Relaxed point defects in Sr6TaAlGe2Zr2O18 (I4/m)

Each is one defect in a periodic cell, named by the atoms that it adds and removes. Nearby atoms may have rearranged, and its site needn't be the most stable one. Unless it was free, the lattice is the bulk crystal's, which may come from another functional.

One interstitial H atom (Al2Ge4HO36Sr12Ta2Zr4, net moment 1 μB), relaxed in r2SCAN with the lattice free:
61
Lattice="-5.5951 5.5945 -0.0037 11.1895 -0.0007 0.0036 13.9833 -13.9818 -11.8" pbc="T T T"
O 21.014 -12.609 -11.786
Al 11.296 -11.293 -11.765
O 12.609 -9.82 -11.796
O 9.875 -9.873 -11.682
O 15.404 -9.809 -11.685
O 11.345 -11.339 -9.928
O 16.889 -11.289 -9.944
Sr 13.998 -11.198 -9.856
Sr 19.561 -11.193 -9.871
Sr 11.196 -8.369 -9.874
Sr 16.796 -8.4 -9.857
O 13.877 -8.284 -9.823
O 19.374 -8.186 -9.749
O 4.128 -4.12 -8.12
O 9.724 -4.121 -8.056
Ge 8.386 -8.384 -7.877
Ge 13.987 -8.39 -7.875
O 15.309 -7.052 -7.9
O 9.72 -7.047 -7.872
Zr 5.591 -5.589 -7.9
Zr 11.187 -5.591 -7.909
O 7.06 -4.125 -7.898
O 12.65 -4.131 -7.868
O 12.65 -7.061 -7.759
O 18.235 -7.051 -7.624
O 2.962 -2.957 -5.98
O 8.497 -2.898 -6.001
Sr 8.389 -5.593 -5.915
Sr 13.983 -5.578 -5.915
Sr 5.578 -2.793 -5.918
Sr 11.189 -2.794 -5.914
O 11.082 -5.49 -5.818
O 16.6 -5.412 -5.809
O 1.337 -1.333 -4.203
O 6.922 -1.324 -4.061
Ge 5.591 0.004 -3.952
O 6.928 -4.251 -3.933
O 12.515 -4.259 -3.902
Zr 2.784 -2.783 -3.897
Zr 8.375 -2.78 -3.934
O 4.262 -1.328 -3.9
O 9.85 -1.335 -3.929
Ge 0.001 0 -3.929
O 9.852 -4.259 -3.783
O 15.441 -4.253 -3.651
O 0.245 -0.241 -2.053
O 5.695 -0.096 -1.991
Sr 2.847 0.1 -2.003
Sr 5.494 2.749 -2.005
Sr 8.391 -0.026 -1.94
Sr 0.026 2.799 -1.945
O 2.721 2.872 -1.876
O 8.164 3.021 -1.834
H -3.927 3.926 -0.843
O -1.434 1.436 -0.272
O 4.205 1.393 -0.136
Ta -0.028 0.03 -0.019
O 1.429 1.38 -0.004
Al 2.806 2.789 -0.004
O 4.214 4.168 -0.008
Ta 0.016 5.58 -0.002
